Relaxed structures: FrRbCu2Te2

Films of FrRbCu2Te2 with (010) faces were cut to different thicknesses. Each has the bulk's composition, and bare surfaces. Indices refer to the conventional cell of the ordered crystal (Cm). The in-plane lattice was held at the bulk's, and all atoms relaxed.

FrRbCu2Te2 (Cm), relaxed in r2SCAN+rVV10:
{"group": "Cm", "cell": {"a": 14.29, "b": 4.355, "c": 6.671, "beta": 102.9}, "sites": [["Cu", "2a", 0.1175, 0, 0.6136], ["Cu", "2a", 0.183, 0.5, 0.7735], ["Fr", "2a", 0.4961, 0.5, 0.9929], ["Rb", "2a", 0.3015, 0.5, 0.391], ["Te", "2a", 0.0288, 0.5, 0.4775], ["Te", "2a", 0.2689, 0, 0.9164]]}

The (010) surface of FrRbCu2Te2 (Cm), 4.3 Å film, relaxed in r2SCAN:
12
Lattice="14.534 -0.0137 0 -1.6129 6.5883 0 0 0 15.167" pbc="T T F"
Te 3.546 1.029 5.537
Rb 1.617 4.012 5.463
Cu 4.099 6.503 6.159
Te 12.937 2.796 6.677
Fr 6.873 3.268 6.963
Cu 10.77 3.885 7.294
Cu 4.31 0.597 7.873
Fr -1.2 6.569 8.204
Te 4.863 6.097 8.49
Cu 12.173 3.202 9.008
Te 10.007 4.316 9.63
Rb 9.69 0.711 9.704

The (010) surface of FrRbCu2Te2 (Cm), 4.3 Å film, relaxed in PBEsol:
12
Lattice="14.1924 0.0004 0 -1.5686 6.4904 0 0 0 15.167" pbc="T T F"
Te 3.461 1.031 5.489
Rb 1.61 3.981 5.578
Cu 4.059 6.452 6.125
Te 12.624 2.743 6.71
Fr 6.704 3.203 6.998
Cu 10.469 3.808 7.346
Cu 4.158 0.562 7.821
Fr -1.176 6.448 8.169
Te 4.743 5.988 8.457
Cu 11.939 3.207 9.042
Rb 9.49 0.736 9.589
Te 9.773 4.277 9.678

The (010) surface of FrRbCu2Te2 (Cm), 4.3 Å film, relaxed in r2SCAN+rVV10:
12
Lattice="14.3366 -0.0264 0 -1.5968 6.4775 0 0 0 15.167" pbc="T T F"
Te 3.539 1.065 5.476
Rb 1.539 3.962 5.454
Cu 4.045 6.346 6.141
Te 12.708 2.667 6.682
Fr 6.84 3.199 6.913
Cu 10.612 3.853 7.341
Cu 4.242 0.627 7.826
Fr -1.126 6.451 8.254
Te 4.741 5.919 8.485
Cu 12.011 3.094 9.026
Rb 9.506 0.71 9.713
Te 9.908 4.291 9.691

The (010) surface of FrRbCu2Te2 (Cm), 4.3 Å film, relaxed in HSE06:
12
Lattice="14.5435 0.0196 0 -1.5988 6.6066 0 0 0 15.167" pbc="T T F"
Rb 1.622 3.994 5.241
Te 3.525 0.974 5.625
Cu 4.158 6.561 6.225
Te 13.019 2.932 6.585
Fr 6.824 3.315 7.146
Cu 10.77 3.881 7.178
Fr 0.351 0.001 8.021
Cu 4.297 0.568 7.989
Te 4.948 6.225 8.582
Cu 12.23 3.268 8.942
Te 9.998 4.287 9.542
Rb 9.694 0.701 9.926

The (010) surface of FrRbCu2Te2 (Cm), 6.5 Å film, relaxed in r2SCAN:
18
Lattice="14.534 -0.0137 0 -1.6129 6.5883 0 0 0 17.3341" pbc="T T F"
Te 3.336 0.731 6.23
Te 13.148 2.966 6.218
Fr 6.01 3.453 6.223
Rb 10.524 0.528 6.51
Cu 5.416 0.183 7.396
Cu 11.111 3.683 7.379
Cu 3.445 1.01 8.667
Cu 13.035 2.777 8.667
Rb 1.728 3.99 8.667
Te 9.087 4.199 8.667
Fr -1.446 6.454 8.667
Te 5.886 6.488 8.667
Cu 5.416 0.183 9.938
Cu 11.111 3.683 9.955
Rb 10.524 0.528 10.824
Te 3.336 0.731 11.104
Te 13.148 2.966 11.116
Fr 6.01 3.453 11.111

The (010) surface of FrRbCu2Te2 (Cm), 6.5 Å film, relaxed in PBEsol:
18
Lattice="14.1924 0.0004 0 -1.5686 6.4904 0 0 0 17.3341" pbc="T T F"
Te 3.222 0.722 6.24
Te 12.875 2.958 6.23
Fr 5.846 3.407 6.269
Rb 10.322 0.512 6.524
Cu 5.301 0.193 7.395
Cu 10.838 3.645 7.383
Cu 3.322 0.995 8.667
Cu 12.769 2.748 8.667
Rb 1.714 3.941 8.667
Te 8.817 4.122 8.667
Fr -1.427 6.354 8.667
Te 5.797 6.396 8.667
Cu 5.301 0.193 9.939
Cu 10.838 3.645 9.952
Rb 10.322 0.512 10.81
Te 3.222 0.722 11.094
Te 12.875 2.958 11.104
Fr 5.846 3.407 11.065

The (010) surface of FrRbCu2Te2 (Cm), 6.5 Å film, relaxed in r2SCAN+rVV10:
18
Lattice="14.3366 -0.0264 0 -1.5968 6.4775 0 0 0 17.3341" pbc="T T F"
Te 3.251 0.7 6.233
Te 13.011 2.915 6.221
Fr 5.908 3.411 6.228
Rb 10.392 0.491 6.502
Cu 5.336 0.175 7.394
Cu 10.965 3.609 7.373
Cu 3.378 0.996 8.667
Cu 12.873 2.707 8.667
Rb 1.711 3.919 8.667
Te 8.943 4.087 8.667
Fr -1.443 6.342 8.667
Te 5.818 6.415 8.667
Cu 5.336 0.175 9.94
Cu 10.965 3.609 9.961
Rb 10.392 0.491 10.833
Te 3.251 0.7 11.101
Te 13.011 2.915 11.113
Fr 5.908 3.411 11.106

The (010) surface of FrRbCu2Te2 (Cm), 6.5 Å film, relaxed in HSE06:
18
Lattice="14.5435 0.0196 0 -1.5988 6.6066 0 0 0 17.3341" pbc="T T F"
Te 3.359 0.789 6.222
Te 13.139 2.971 6.211
Fr 6.045 3.469 6.21
Rb 10.519 0.547 6.498
Cu 5.456 0.174 7.337
Cu 11.086 3.751 7.311
Cu 3.445 1.044 8.667
Cu 13.05 2.804 8.667
Rb 1.735 4.013 8.667
Te 9.097 4.268 8.667
Fr -1.419 6.464 8.667
Te 5.907 6.473 8.667
Cu 5.456 0.174 9.997
Cu 11.086 3.751 10.023
Rb 10.519 0.547 10.836
Te 3.359 0.789 11.112
Te 13.139 2.971 11.123
Fr 6.045 3.469 11.124

The (010) surface of FrRbCu2Te2 (Cm), 8.7 Å film, relaxed in r2SCAN:
24
Lattice="14.534 -0.0137 0 -1.6129 6.5883 0 0 0 19.5011" pbc="T T F"
Fr 6.228 3.356 6.15
Te 13.142 2.901 6.313
Te 3.375 0.789 6.461
Rb 10.233 0.782 6.872
Cu 11.048 3.922 6.911
Cu 5.56 0.053 7.127
Rb 1.806 3.818 7.992
Fr -1.515 6.533 8.334
Te 9.279 4.273 8.498
Te 5.677 6.194 8.709
Cu 12.318 3.15 8.785
Cu 4.147 0.627 8.952
Cu 10.608 3.914 10.549
Cu 4.245 6.451 10.716
Te 13.75 2.893 10.792
Te 2.819 0.986 11.003
Fr 6.558 3.232 11.167
Rb 9.879 0.517 11.509
Cu 12.021 3.341 12.374
Cu 4.588 0.635 12.59
Rb 2.16 4.083 12.629
Te 9.836 4.077 13.04
Te 5.068 6.202 13.188
Fr 14.301 0.055 13.351

The (010) surface of FrRbCu2Te2 (Cm), 8.7 Å film, relaxed in PBEsol:
24
Lattice="14.1924 0.0004 0 -1.5686 6.4904 0 0 0 19.5011" pbc="T T F"
Fr 6.117 3.244 6.255
Te 3.246 0.776 6.435
Te 12.848 2.918 6.383
Rb 10.038 0.749 6.858
Cu 5.437 0.003 7.005
Cu 10.734 3.899 6.952
Rb 1.801 3.778 8.051
Fr -1.503 6.46 8.345
Te 9.042 4.233 8.616
Te 5.539 6.11 8.666
Cu 12.015 3.16 8.827
Cu 4.109 0.616 8.878
Cu 10.421 3.861 10.623
Cu 4.134 6.405 10.674
Te 13.419 2.865 10.835
Te 2.731 0.987 10.886
Fr 6.378 3.215 11.156
Rb 9.681 0.533 11.451
Cu 4.422 0.654 12.549
Cu 11.749 3.248 12.496
Rb 2.157 3.994 12.643
Te 9.557 4.022 13.066
Te 4.967 6.163 13.118
Fr 12.429 6.49 13.247

The (010) surface of FrRbCu2Te2 (Cm), 8.7 Å film, relaxed in r2SCAN+rVV10:
24
Lattice="14.3366 -0.0264 0 -1.5968 6.4775 0 0 0 19.5011" pbc="T T F"
Fr 6.164 3.292 6.161
Te 12.984 2.843 6.335
Te 3.295 0.777 6.446
Rb 10.084 0.734 6.819
Cu 10.881 3.87 6.884
Cu 5.489 0.024 7.055
Rb 1.805 3.758 8.092
Fr -1.506 6.422 8.376
Te 9.165 4.184 8.539
Te 5.568 6.101 8.706
Cu 12.097 3.083 8.787
Cu 4.135 0.618 8.916
Cu 10.505 3.843 10.585
Cu 4.13 6.335 10.714
Te 13.535 2.849 10.795
Te 2.795 0.958 10.962
Fr 6.46 3.17 11.125
Rb 9.771 0.506 11.409
Cu 11.859 3.25 12.446
Cu 4.512 0.645 12.617
Rb 2.117 3.986 12.682
Te 9.665 4.003 13.055
Te 5.017 6.095 13.167
Fr 14.131 0.041 13.34
